Relaxed structures from a DFT study of the (30-34)[1-210] symmetric tilt grain boundary in hcp Os

They can include metastable forms and reference structures, such as a clean host or a free molecule. Learned potentials proposed many of the starting structures, and made any amorphous part.

One form of the boundary (Os80), relaxed in r2SCAN:
80
Lattice="2.738 0 0 0 16.054 0 0 0 26.0538" pbc="T T T"
Os 0.685 12.608 0.052
Os 0.685 15.262 0.071
Os 2.054 7.707 0.542
Os 2.054 10.377 0.623
Os 0.685 2.872 1.18
Os 0.685 5.538 1.155
Os 2.054 0.667 1.864
Os 2.054 13.991 1.933
Os 0.685 9.108 2.53
Os 0.685 11.764 2.586
Os 2.054 4.29 3.068
Os 2.054 6.946 3.124
Os 0.685 2.063 3.721
Os 0.685 15.387 3.79
Os 2.054 10.516 4.499
Os 2.054 13.182 4.474
Os 0.685 5.677 5.031
Os 0.685 8.347 5.112
Os 2.054 0.792 5.583
Os 2.054 3.446 5.602
Os 0.685 14.627 6.333
Os 0.685 11.878 6.454
Os 2.054 7.083 6.96
Os 2.054 9.713 7.297
Os 0.685 2.147 7.502
Os 0.685 4.835 7.482
Os 2.054 13.311 8.123
Os 2.054 16.039 8.172
Os 2.054 3.534 9.34
Os 2.054 6.151 9.34
Os 0.685 8.442 9.34
Os 0.685 11.147 9.34
Os 2.054 16.039 10.508
Os 2.054 13.311 10.557
Os 0.685 2.147 11.178
Os 0.685 4.835 11.198
Os 2.054 9.713 11.384
Os 2.054 7.083 11.721
Os 0.685 11.878 12.227
Os 0.685 14.627 12.348
Os 2.054 0.792 13.098
Os 2.054 3.446 13.079
Os 0.685 5.677 13.649
Os 0.685 8.347 13.569
Os 2.054 10.516 14.181
Os 2.054 13.182 14.206
Os 0.685 15.387 14.89
Os 0.685 2.063 14.96
Os 2.054 4.29 15.613
Os 2.054 6.946 15.557
Os 0.685 11.764 16.095
Os 0.685 9.108 16.151
Os 2.054 13.991 16.748
Os 2.054 0.667 16.817
Os 0.685 2.872 17.501
Os 0.685 5.538 17.526
Os 2.054 7.707 18.139
Os 2.054 10.377 18.058
Os 0.685 12.608 18.629
Os 0.685 15.262 18.609
Os 2.054 1.427 19.36
Os 2.054 4.176 19.481
Os 0.685 8.971 19.987
Os 0.685 6.341 20.324
Os 2.054 11.219 20.509
Os 2.054 13.907 20.529
Os 0.685 0.015 21.199
Os 0.685 2.743 21.15
Os 2.054 4.907 22.367
Os 2.054 7.612 22.367
Os 0.685 9.903 22.367
Os 0.685 12.52 22.367
Os 0.685 0.015 23.535
Os 0.685 2.743 23.584
Os 2.054 11.219 24.225
Os 2.054 13.907 24.205
Os 0.685 6.341 24.411
Os 0.685 8.971 24.748
Os 2.054 4.176 25.254
Os 2.054 1.427 25.375

One form of the boundary (Os84), relaxed in r2SCAN:
84
Lattice="2.738 0 0 0 16.054 0 0 0 27.3718" pbc="T T T"
Os 2.054 9.683 0.73
Os 2.054 12.337 0.727
Os 0.685 4.811 1.393
Os 0.685 7.468 1.405
Os 2.054 2.581 1.821
Os 2.054 15.887 1.781
Os 0.685 10.976 2.546
Os 0.685 13.772 2.62
Os 2.054 6.181 3.358
Os 0.685 1.196 3.493
Os 0.685 3.84 3.864
Os 0.685 8.431 4.031
Os 2.054 10.718 4.777
Os 2.054 13.43 4.805
Os 2.054 2.166 5.458
Os 0.685 15.629 5.476
Os 2.054 7.251 5.922
Os 2.054 4.631 6.071
Os 0.685 9.34 6.671
Os 0.685 11.977 6.675
Os 2.054 14.162 7.37
Os 2.054 0.717 7.478
Os 0.685 3.072 7.77
Os 0.685 5.799 7.971
Os 2.054 7.954 8.595
Os 2.054 10.592 8.615
Os 0.685 12.775 9.263
Os 0.685 15.459 9.283
Os 2.054 4.335 9.825
Os 2.054 1.666 9.883
Os 0.685 6.51 10.537
Os 0.685 9.167 10.543
Os 2.054 11.362 11.172
Os 2.054 14.047 11.17
Os 0.685 0.252 11.757
Os 0.685 2.964 11.78
Os 2.054 5.149 12.455
Os 2.054 7.802 12.461
Os 0.685 12.65 13.052
Os 0.685 9.959 13.162
Os 2.054 1.559 13.633
Os 2.054 14.89 13.629
Os 0.685 3.717 14.413
Os 0.685 6.371 14.416
Os 2.054 8.586 15.091
Os 2.054 11.243 15.079
Os 0.685 0.167 15.467
Os 0.685 13.473 15.506
Os 2.054 5.078 16.232
Os 2.054 2.282 16.306
Os 0.685 9.873 17.044
Os 2.054 14.858 17.179
Os 2.054 12.214 17.55
Os 2.054 7.623 17.717
Os 0.685 2.624 18.491
Os 0.685 5.336 18.463
Os 0.685 13.888 19.144
Os 2.054 0.425 19.162
Os 0.685 8.803 19.608
Os 0.685 11.423 19.757
Os 2.054 4.077 20.361
Os 2.054 6.714 20.357
Os 0.685 1.892 21.056
Os 0.685 15.337 21.164
Os 2.054 12.982 21.455
Os 2.054 10.255 21.657
Os 0.685 5.462 22.301
Os 0.685 8.1 22.281
Os 2.054 3.279 22.949
Os 2.054 0.595 22.968
Os 0.685 11.719 23.511
Os 0.685 14.388 23.569
Os 2.054 6.887 24.229
Os 2.054 9.544 24.223
Os 0.685 2.007 24.856
Os 0.685 4.692 24.857
Os 2.054 15.802 25.443
Os 2.054 13.09 25.465
Os 0.685 8.252 26.147
Os 0.685 10.905 26.141
Os 2.054 3.404 26.738
Os 2.054 6.095 26.848
Os 0.685 1.164 27.315
Os 0.685 14.495 27.319

One form of the boundary (Os88), relaxed in r2SCAN:
88
Lattice="2.738 0 0 0 16.054 0 0 0 28.5858" pbc="T T T"
Os 2.054 5.662 0.632
Os 2.054 8.319 0.581
Os 0.685 0.795 1.201
Os 0.685 3.504 1.297
Os 2.054 11.917 1.792
Os 2.054 14.588 1.795
Os 0.685 9.725 2.43
Os 0.685 7.014 2.566
Os 2.054 2.222 3.12
Os 2.054 4.857 3.46
Os 0.685 16.033 3.642
Os 0.685 13.292 3.725
Os 2.054 8.414 4.249
Os 2.054 11.083 4.312
Os 2.054 1.308 5.489
Os 0.685 3.625 5.495
Os 2.054 14.746 5.497
Os 0.685 6.364 5.596
Os 0.685 11.027 6.456
Os 2.054 8.563 6.713
Os 0.685 0.007 7.347
Os 0.685 13.368 7.323
Os 2.054 4.848 7.562
Os 2.054 2.215 7.873
Os 0.685 7.008 8.366
Os 0.685 9.676 8.644
Os 2.054 11.894 9.098
Os 2.054 14.601 9.194
Os 0.685 3.49 9.705
Os 0.685 0.788 9.789
Os 2.054 5.657 10.333
Os 2.054 8.297 10.407
Os 0.685 10.509 11.11
Os 0.685 13.157 11.056
Os 2.054 2.06 11.652
Os 2.054 15.385 11.71
Os 0.685 4.262 12.264
Os 0.685 6.913 12.302
Os 2.054 9.124 12.981
Os 2.054 11.784 13.012
Os 0.685 0.637 13.573
Os 0.685 13.976 13.618
Os 2.054 2.854 14.186
Os 2.054 5.532 14.187
Os 0.685 7.735 14.874
Os 0.685 10.392 14.925
Os 2.054 15.259 15.494
Os 2.054 12.55 15.59
Os 0.685 1.466 16.088
Os 0.685 4.137 16.085
Os 2.054 6.329 16.723
Os 2.054 9.04 16.859
Os 0.685 13.832 17.413
Os 0.685 11.197 17.753
Os 2.054 0.021 17.935
Os 2.054 2.762 18.018
Os 0.685 7.64 18.542
Os 0.685 4.971 18.604
Os 0.685 1.308 19.79
Os 2.054 12.429 19.788
Os 0.685 14.746 19.782
Os 2.054 9.69 19.889
Os 2.054 5.027 20.749
Os 0.685 7.491 21.006
Os 2.054 2.686 21.616
Os 2.054 16.047 21.64
Os 0.685 11.206 21.854
Os 0.685 13.839 22.166
Os 2.054 9.046 22.659
Os 2.054 6.378 22.937
Os 0.685 4.16 23.391
Os 0.685 1.453 23.487
Os 2.054 12.564 23.998
Os 2.054 15.266 24.082
Os 0.685 10.397 24.626
Os 0.685 7.757 24.7
Os 2.054 2.897 25.349
Os 2.054 5.545 25.403
Os 0.685 13.994 25.945
Os 0.685 0.669 26.003
Os 2.054 9.141 26.595
Os 2.054 11.792 26.557
Os 0.685 4.27 27.305
Os 0.685 6.93 27.274
Os 2.054 2.078 27.911
Os 2.054 15.417 27.866
Os 0.685 10.522 28.48
Os 0.685 13.2 28.479

The cleaved cell (Os80, net moment 0.6 μB), relaxed in r2SCAN:
80
Lattice="2.738 0 0 0 16.054 0 0 0 39.0538" pbc="T T F"
Os 2.056 3.577 7.071
Os 2.056 6.242 7.072
Os 0.687 8.388 7.629
Os 0.687 11.1 7.681
Os 2.056 13.283 8.235
Os 2.056 16.002 8.305
Os 0.687 2.164 8.781
Os 0.687 4.836 8.841
Os 2.056 7.057 9.497
Os 2.056 9.721 9.494
Os 0.687 11.926 10.084
Os 0.687 14.616 10.08
Os 2.056 0.746 10.764
Os 2.056 3.426 10.78
Os 0.687 5.607 11.421
Os 0.687 8.288 11.434
Os 2.056 13.182 12.021
Os 2.056 10.503 12.053
Os 0.687 15.408 12.634
Os 0.687 2.044 12.661
Os 2.056 4.254 13.364
Os 2.056 6.894 13.354
Os 0.687 11.77 13.914
Os 0.687 9.073 13.979
Os 2.056 14.007 14.538
Os 2.056 0.654 14.562
Os 0.687 2.845 15.25
Os 0.687 5.502 15.301
Os 2.056 7.671 15.941
Os 2.056 10.369 15.868
Os 0.687 12.616 16.422
Os 0.687 15.274 16.389
Os 2.056 1.424 17.123
Os 2.056 4.155 17.247
Os 0.687 8.959 17.782
Os 0.687 6.321 18.124
Os 2.056 11.217 18.303
Os 2.056 13.912 18.311
Os 0.687 2.736 18.928
Os 0.687 0.023 18.985
Os 2.056 7.601 20.146
Os 2.056 4.886 20.181
Os 0.687 9.905 20.157
Os 0.687 12.531 20.153
Os 0.687 0.041 21.317
Os 0.687 2.74 21.374
Os 2.056 11.242 22.005
Os 2.056 13.93 21.99
Os 0.687 6.359 22.212
Os 0.687 8.994 22.538
Os 2.056 4.199 23.021
Os 2.056 1.442 23.194
Os 0.687 12.635 23.886
Os 0.687 15.292 23.915
Os 2.056 7.693 24.351
Os 2.056 10.389 24.444
Os 0.687 2.871 25.044
Os 0.687 5.522 25.005
Os 2.056 0.687 25.751
Os 2.056 14.041 25.777
Os 0.687 9.113 26.34
Os 0.687 11.805 26.403
Os 2.056 4.286 26.931
Os 2.056 6.919 26.929
Os 0.687 2.077 27.614
Os 0.687 15.407 27.674
Os 2.056 10.514 28.25
Os 2.056 13.202 28.301
Os 0.687 5.681 28.905
Os 0.687 8.342 28.9
Os 2.056 3.492 29.525
Os 2.056 0.825 29.556
Os 0.687 14.64 30.233
Os 0.687 11.944 30.274
Os 2.056 9.718 30.706
Os 2.056 7.039 30.762
Os 0.687 4.876 31.327
Os 0.687 2.163 31.407
Os 2.056 0.014 31.974
Os 2.056 13.367 31.983

The cleaved cell (Os80, net moment 0.3 μB), relaxed in r2SCAN:
80
Lattice="2.738 0 0 0 16.054 0 0 0 39.0538" pbc="T T F"
Os 2.056 3.558 6.514
Os 2.056 13.327 7.673
Os 2.056 16.008 7.686
Os 0.687 2.138 8.121
Os 0.687 4.864 8.197
Os 2.056 7.022 8.911
Os 2.056 9.7 8.947
Os 0.687 11.913 9.383
Os 0.687 14.607 9.428
Os 2.056 0.773 10.14
Os 2.056 3.473 10.113
Os 0.687 5.652 10.763
Os 0.687 8.316 10.759
Os 2.056 10.484 11.411
Os 2.056 13.175 11.363
Os 0.687 2.059 12.017
Os 0.687 15.39 11.973
Os 2.056 4.262 12.716
Os 2.056 6.901 12.731
Os 0.687 9.08 13.32
Os 0.687 11.781 13.254
Os 2.056 0.669 13.905
Os 2.056 14.019 13.88
Os 0.687 2.855 14.603
Os 0.687 5.503 14.646
Os 2.056 10.372 15.217
Os 2.056 7.676 15.312
Os 0.687 15.278 15.728
Os 0.687 12.621 15.768
Os 2.056 1.431 16.467
Os 2.056 4.183 16.626
Os 0.687 8.979 17.125
Os 0.687 6.342 17.454
Os 2.056 11.232 17.651
Os 2.056 13.919 17.658
Os 0.687 0.026 18.329
Os 0.687 2.735 18.28
Os 2.056 4.891 19.482
Os 2.056 7.607 19.513
Os 0.687 9.91 19.502
Os 0.687 12.538 19.497
Os 0.687 0.046 20.66
Os 0.687 2.75 20.724
Os 2.056 13.932 21.336
Os 2.056 11.233 21.352
Os 0.687 6.339 21.54
Os 0.687 8.977 21.875
Os 2.056 4.173 22.406
Os 2.056 1.444 22.533
Os 0.687 12.637 23.227
Os 0.687 15.296 23.258
Os 2.056 7.691 23.716
Os 2.056 10.388 23.79
Os 0.687 5.524 24.349
Os 0.687 2.865 24.395
Os 2.056 0.676 25.094
Os 2.056 14.03 25.12
Os 0.687 9.101 25.67
Os 0.687 11.799 25.733
Os 2.056 4.276 26.292
Os 2.056 6.907 26.306
Os 0.687 2.071 26.978
Os 0.687 15.43 27.011
Os 2.056 10.523 27.596
Os 2.056 13.21 27.635
Os 0.687 5.634 28.229
Os 0.687 8.307 28.214
Os 2.056 0.798 28.936
Os 2.056 3.465 28.864
Os 0.687 11.943 29.558
Os 0.687 14.628 29.571
Os 2.056 7.043 30.153
Os 2.056 9.726 30.161
Os 0.687 2.17 30.76
Os 0.687 4.858 30.811
Os 2.056 16.035 31.339
Os 2.056 13.293 31.407
Os 0.687 8.399 32.005
Os 0.687 11.118 31.961
Os 2.056 6.263 32.54
